Relaxed structures from a DFT study of CH3N(CH2)NH2 adsorbed on Rh(111)

They can include metastable forms and reference structures, such as a clean host or a free molecule. Learned potentials proposed many of the starting structures, and made any amorphous part.

A slab (C2H7N2Rh64), relaxed in rev-vdW-DF2 with the first 32 atoms held:
75
Lattice="10.7803 0 0 -5.3901 9.336 0 0 0 25" pbc="T T F"
Rh 0 1.556 6
Rh 2.695 1.556 6
Rh 5.39 1.556 6
Rh 8.085 1.556 6
Rh -1.347 3.89 6
Rh 1.347 3.89 6
Rh 4.043 3.89 6
Rh 6.738 3.89 6
Rh -2.695 6.224 6
Rh 0 6.224 6
Rh 2.695 6.224 6
Rh 5.39 6.224 6
Rh -4.043 8.558 6
Rh -1.348 8.558 6
Rh 1.348 8.558 6
Rh 4.043 8.558 6
Rh 1.347 0.778 8.2
Rh 4.043 0.778 8.2
Rh 6.738 0.778 8.2
Rh 9.433 0.778 8.2
Rh 0 3.112 8.2
Rh 2.695 3.112 8.2
Rh 5.39 3.112 8.2
Rh 8.085 3.112 8.2
Rh -1.347 5.446 8.2
Rh 1.347 5.446 8.2
Rh 4.043 5.446 8.2
Rh 6.738 5.446 8.2
Rh -2.695 7.78 8.2
Rh 0 7.78 8.2
Rh 2.695 7.78 8.2
Rh 5.39 7.78 8.2
Rh 5.377 0 10.367
Rh 10.778 0 10.37
Rh 1.357 2.329 10.364
Rh 4.057 2.323 10.395
Rh 6.73 2.33 10.374
Rh 9.43 2.334 10.352
Rh -0.001 4.677 10.362
Rh 2.694 4.672 10.368
Rh 5.387 4.668 10.365
Rh 8.082 4.672 10.364
Rh -4.044 7.006 10.366
Rh -1.349 7.014 10.372
Rh 1.341 7.023 10.385
Rh 4.036 7.006 10.366
Rh -2.688 9.335 10.376
Rh 2.673 9.33 10.385
Rh -0.003 1.562 12.531
Rh 2.671 1.564 12.531
Rh 8.125 1.575 12.506
Rh -1.348 3.889 12.53
Rh 1.343 3.889 12.532
Rh 4.028 3.912 12.534
Rh 6.742 3.908 12.531
Rh -2.713 6.215 12.53
Rh -0.002 6.19 12.514
Rh 2.693 6.226 12.535
Rh 5.381 6.228 12.534
Rh -4.056 8.558 12.532
Rh 4.045 8.561 12.536
Rh 5.381 1.59 12.589
Rh -1.371 8.525 12.621
Rh 1.334 8.577 12.624
N 5.805 1.104 14.618
C -0.726 8.374 14.581
N 0.621 8.993 14.63
H 6.698 1.562 14.85
H -0.622 7.333 14.919
H -1.425 8.915 15.249
H 5.083 1.361 15.312
H 1.613 7.49 15.688
H 2.441 9.069 15.69
C 1.463 8.574 15.768
H 0.968 8.823 16.724

A slab (C2H7N2Rh64), relaxed in rev-vdW-DF2 with the first 32 atoms held:
75
Lattice="10.7803 0 0 -5.3901 9.336 0 0 0 25" pbc="T T F"
Rh 0 1.556 6
Rh 2.695 1.556 6
Rh 5.39 1.556 6
Rh 8.085 1.556 6
Rh -1.347 3.89 6
Rh 1.347 3.89 6
Rh 4.043 3.89 6
Rh 6.738 3.89 6
Rh -2.695 6.224 6
Rh 0 6.224 6
Rh 2.695 6.224 6
Rh 5.39 6.224 6
Rh -4.043 8.558 6
Rh -1.348 8.558 6
Rh 1.348 8.558 6
Rh 4.043 8.558 6
Rh 1.347 0.778 8.2
Rh 4.043 0.778 8.2
Rh 6.738 0.778 8.2
Rh 9.433 0.778 8.2
Rh 0 3.112 8.2
Rh 2.695 3.112 8.2
Rh 5.39 3.112 8.2
Rh 8.085 3.112 8.2
Rh -1.347 5.446 8.2
Rh 1.347 5.446 8.2
Rh 4.043 5.446 8.2
Rh 6.738 5.446 8.2
Rh -2.695 7.78 8.2
Rh 0 7.78 8.2
Rh 2.695 7.78 8.2
Rh 5.39 7.78 8.2
Rh -0.002 0.005 10.364
Rh 5.374 0.005 10.396
Rh 8.072 0.006 10.363
Rh 1.349 2.333 10.362
Rh 4.047 2.328 10.381
Rh 6.721 2.332 10.387
Rh 9.421 2.34 10.362
Rh -0.01 4.678 10.366
Rh 2.689 4.67 10.361
Rh 5.384 4.668 10.362
Rh 8.08 4.674 10.365
Rh -4.044 7.008 10.363
Rh -1.354 7.015 10.376
Rh 1.337 7.011 10.363
Rh 4.037 7.006 10.364
Rh -2.686 9.334 10.379
Rh -0.014 1.567 12.53
Rh 2.654 1.578 12.518
Rh 8.097 1.566 12.527
Rh -1.356 3.897 12.532
Rh 1.332 3.903 12.532
Rh 4.027 3.915 12.526
Rh 6.733 3.905 12.533
Rh -2.707 6.231 12.53
Rh -0.008 6.224 12.53
Rh 2.691 6.222 12.527
Rh 5.383 6.227 12.531
Rh 1.375 8.54 12.524
Rh -4.067 8.56 12.525
Rh 4.042 8.564 12.528
Rh 5.391 1.573 12.62
Rh -1.369 8.555 12.66
H 1.32 8.632 14.625
N 5.174 1.509 14.765
C -1.507 8.854 14.769
H 2.94 0.073 14.909
H 4.346 2.094 14.943
H 5.977 1.963 15.219
H -1.586 7.865 15.238
N 4.953 0.236 15.401
C 0.799 8.865 15.602
H 0.588 7.913 16.102
H 6.883 0.127 16.212

A slab (C2H7N2Rh64), relaxed in rev-vdW-DF2 with the first 32 atoms held:
75
Lattice="10.7803 0 0 -5.3901 9.336 0 0 0 25" pbc="T T F"
Rh 0 1.556 6
Rh 2.695 1.556 6
Rh 5.39 1.556 6
Rh 8.085 1.556 6
Rh -1.347 3.89 6
Rh 1.347 3.89 6
Rh 4.043 3.89 6
Rh 6.738 3.89 6
Rh -2.695 6.224 6
Rh 0 6.224 6
Rh 2.695 6.224 6
Rh 5.39 6.224 6
Rh -4.043 8.558 6
Rh -1.348 8.558 6
Rh 1.348 8.558 6
Rh 4.043 8.558 6
Rh 1.347 0.778 8.2
Rh 4.043 0.778 8.2
Rh 6.738 0.778 8.2
Rh 9.433 0.778 8.2
Rh 0 3.112 8.2
Rh 2.695 3.112 8.2
Rh 5.39 3.112 8.2
Rh 8.085 3.112 8.2
Rh -1.347 5.446 8.2
Rh 1.347 5.446 8.2
Rh 4.043 5.446 8.2
Rh 6.738 5.446 8.2
Rh -2.695 7.78 8.2
Rh 0 7.78 8.2
Rh 2.695 7.78 8.2
Rh 5.39 7.78 8.2
Rh -0.005 0.029 10.4
Rh 2.686 0.005 10.364
Rh 5.383 0.002 10.364
Rh 8.085 0.005 10.361
Rh -1.352 2.341 10.374
Rh 1.331 2.334 10.374
Rh 4.034 2.338 10.364
Rh 6.736 2.339 10.357
Rh -2.689 4.663 10.381
Rh -0.017 4.66 10.378
Rh 2.685 4.668 10.362
Rh 5.395 4.673 10.366
Rh -1.353 6.999 10.367
Rh 1.34 7 10.366
Rh 4.043 7.009 10.364
Rh 6.734 7.005 10.372
Rh 8.038 1.549 12.505
Rh 2.702 1.555 12.524
Rh 5.376 1.56 12.529
Rh 1.374 3.913 12.509
Rh 4.043 3.897 12.53
Rh 6.725 3.893 12.531
Rh -2.697 6.225 12.535
Rh -0.006 6.235 12.531
Rh 2.695 6.231 12.532
Rh 5.385 6.227 12.536
Rh -4.041 8.554 12.536
Rh -1.354 8.562 12.532
Rh 1.34 8.554 12.532
Rh 4.033 8.55 12.526
Rh -0.015 1.565 12.66
Rh -1.338 3.872 12.668
C -0.963 3.341 14.643
N -0.324 2.002 14.73
H 8.661 1.122 14.892
H 1.62 2.746 15.07
H -0.283 4.093 15.065
H 9.932 0.129 15.186
H -1.917 3.331 15.188
N 9.566 1.071 15.397
H 1.391 1.023 15.488
C 0.931 2.019 15.524
H 0.69 2.295 16.562
